Relaxed point defects in GeSiO4 (P3121)

Each is one defect in a periodic cell, named by the atoms that it adds and removes. Nearby atoms may have rearranged, and its site needn't be the most stable one. Unless it was free, the lattice is the bulk crystal's, which may come from another functional.

One interstitial Ga atom (GaGe12O48Si12, charge +3), loosely relaxed in r2SCAN:
73
Lattice="9.9033 0 0 4.9517 8.5765 0 0 0 11.058" pbc="T T T"
Ge 11.096 2.246 0.005
Ge 6.573 2.449 0.022
Ge 3.856 6.653 0.034
Ge 8.835 6.558 0.065
O 2.975 2.214 0.359
O 5.496 6.945 0.576
O 10.452 6.912 0.588
O 8.149 2.512 0.653
O 5.213 1.692 0.952
O 12.806 6.043 1.365
O 7.836 6.089 1.395
O 10.422 1.734 1.523
Si 3.806 1.958 1.825
Si 11.277 6.274 1.863
Si 6.306 6.363 1.872
Si 8.88 1.923 2.021
O 10.653 4.84 2.302
O 5.731 4.924 2.348
O 8.237 0.507 2.41
O 3.366 0.558 2.454
O 3.714 3.162 2.846
O 11.147 7.295 3.111
O 6.201 7.411 3.101
O 8.701 3.009 3.191
Ge 4.677 4.408 3.646
Ge 9.68 4.378 3.695
Ge 12.15 8.572 3.744
Ge 2.275 0.074 3.77
O 6.188 1.362 4.187
O 8.667 5.707 4.207
O 1.334 1.443 4.311
O 3.609 5.633 4.27
O 5.578 3.772 5.012
O 10.637 3.883 5.086
O 13.113 8.093 5.124
O 8.152 8.116 5.165
Si 6.246 2.367 5.46
Si 8.788 6.655 5.516
Si 11.182 2.447 5.582
Si 13.676 6.631 5.55
O 7.742 2.63 6.02
O 5.343 6.787 5.951
O 10.315 6.873 6.01
O 2.778 2.75 6.194
O 5.401 1.698 6.711
O 10.339 1.778 6.799
O 7.982 5.971 6.761
O 12.89 6.042 6.85
Ge 6.321 6.142 7.235
Ge 8.694 2.007 7.349
Ge 3.842 2.057 7.343
Ge 11.227 6.231 7.358
O 5.682 4.655 7.907
O 8.059 0.492 7.951
O 10.616 4.709 7.969
O 3.325 0.657 8.364
O 6.294 7.269 8.61
O 11.124 7.376 8.716
O 8.665 3.08 8.754
O 4.111 2.904 8.961
Si 9.669 4.277 9.205
Si 7.057 8.485 9.244
Si 12.151 8.522 9.184
Si 4.925 4.342 9.287
O 8.736 5.496 9.749
O 1.094 1.029 9.791
O 6.183 1.188 9.788
O 3.887 5.453 9.792
Ga 4.244 1.262 10.149
O 10.634 3.794 10.443
O 13.087 8.136 10.438
O 5.961 3.959 10.49
O 8.201 8.156 10.466

One interstitial Ga atom (GaGe12O48Si12, charge +1), relaxed in r2SCAN:
73
Lattice="9.9033 0 0 4.9517 8.5765 0 0 0 11.058" pbc="T T T"
Ge 13.663 6.577 0.025
O 7.812 2.025 0.635
O 2.914 2.632 0.579
O 10.442 6.907 0.58
O 5.33 7.028 0.644
Ga 7.9 4.271 0.886
O 5.209 1.553 1.318
O 10.308 1.646 1.325
O 7.776 6.602 1.344
O 12.728 5.947 1.368
Si 3.738 2.011 1.835
Si 8.809 1.689 1.906
Si 11.207 6.233 1.855
Si 6.233 6.55 1.883
O 10.55 4.814 2.302
O 5.89 4.99 2.294
O 3.089 0.66 2.411
O 8.389 0.29 2.559
O 8.644 2.928 2.982
O 3.821 3.124 3.003
O 11.117 7.239 3.122
O 6.071 7.422 3.22
Ge 4.853 4.384 3.616
Ge 9.613 4.247 3.681
Ge 2.199 0.093 3.799
Ge 12.152 8.47 3.801
O 6.265 1.312 4.213
O 8.551 5.531 4.226
O 3.849 5.675 4.22
O 1.183 1.371 4.399
O 5.816 3.794 4.953
O 8.22 8.038 5.028
O 10.615 3.829 5.05
O 13.029 7.967 5.227
Si 6.334 2.345 5.468
Si 8.739 6.567 5.48
Si 11.219 2.431 5.619
Si 3.843 6.556 5.585
O 10.3 6.706 5.901
O 7.851 2.553 6.004
O 2.861 2.693 6.028
O 5.335 6.839 6.143
O 5.45 1.749 6.691
O 12.891 5.789 6.739
O 7.943 6.003 6.779
O 10.404 1.871 6.899
Ge 11.249 6.105 7.246
Ge 3.841 2.001 7.312
Ge 8.743 2.018 7.421
Ge 6.343 6.23 7.443
O 3.091 0.498 7.798
O 8.194 0.453 7.971
O 10.587 4.655 7.959
O 5.783 4.69 8.054
O 11.234 7.263 8.558
O 3.884 3.002 8.754
O 8.596 3.169 8.757
O 6.341 7.354 8.794
Si 2.263 0.1 9.13
Si 12.145 8.467 9.107
Si 9.621 4.35 9.216
Si 4.838 4.2 9.275
O 6.127 1.03 9.576
O 1.265 1.264 9.658
O 8.746 5.65 9.713
O 3.888 5.389 9.811
O 8.295 8.402 10.328
O 12.995 8.037 10.415
O 5.789 3.656 10.511
O 10.487 3.863 10.512
Ge 6.172 2 11.007
Ge 11.203 2.348 11.035
Ge 8.828 6.891 10.988

One interstitial Ga atom (GaGe12O48Si12, charge +2, atomic moments summing to 0.8 μB), loosely relaxed in r2SCAN:
73
Lattice="9.9033 0 0 4.9517 8.5765 0 0 0 11.058" pbc="T T T"
Ge 13.677 6.651 0.015
O 7.777 2.24 0.616
O 2.942 2.6 0.59
O 10.426 6.909 0.577
O 5.347 7.068 0.669
Ga 7.516 4.239 1.106
O 5.246 1.513 1.279
O 10.296 1.677 1.321
O 7.754 6.308 1.302
O 12.754 6.008 1.356
Si 3.768 1.941 1.82
Si 11.23 6.262 1.845
Si 8.799 1.789 1.866
Si 6.216 6.548 1.902
O 10.599 4.838 2.3
O 5.893 4.945 2.288
O 3.122 0.569 2.367
O 8.331 0.424 2.534
O 8.568 3.146 2.819
O 3.866 3.027 3.017
O 11.123 7.272 3.104
O 6.124 7.403 3.236
Ge 4.828 4.324 3.649
Ge 9.644 4.327 3.681
Ge 2.238 0.103 3.806
Ge 12.14 8.508 3.793
O 6.229 1.321 4.233
O 3.832 5.641 4.185
O 8.576 5.599 4.226
O 1.234 1.411 4.348
O 5.848 3.806 4.963
O 10.597 3.822 5.047
O 8.239 8.084 5.063
O 13.074 7.968 5.164
Si 6.338 2.345 5.494
Si 8.757 6.61 5.506
Si 11.236 2.431 5.61
Si 3.833 6.54 5.555
O 10.318 6.738 5.928
O 7.874 2.517 5.981
O 2.866 2.709 6.061
O 5.335 6.788 6.097
O 5.457 1.79 6.73
O 12.875 5.788 6.714
O 7.956 6.031 6.791
O 10.423 1.827 6.87
Ge 11.243 6.087 7.267
Ge 3.845 2.024 7.356
Ge 8.762 1.963 7.394
Ge 6.339 6.232 7.42
O 8.193 0.391 7.916
O 3.15 0.502 7.861
O 10.525 4.652 7.959
O 5.816 4.692 8.069
O 11.266 7.203 8.62
O 3.906 3.03 8.803
O 8.611 3.068 8.765
O 6.308 7.371 8.757
Si 2.259 0.079 9.142
Si 12.159 8.455 9.082
Si 9.599 4.274 9.229
Si 4.855 4.247 9.287
O 6.131 1.042 9.502
O 1.28 1.257 9.671
O 3.932 5.456 9.815
O 8.646 5.492 9.802
O 13.002 8.125 10.435
O 8.234 8.309 10.381
O 10.505 3.851 10.516
O 5.806 3.698 10.559
Ge 6.147 1.988 10.935
Ge 11.23 2.348 11.035
Ge 8.83 6.8 10.97
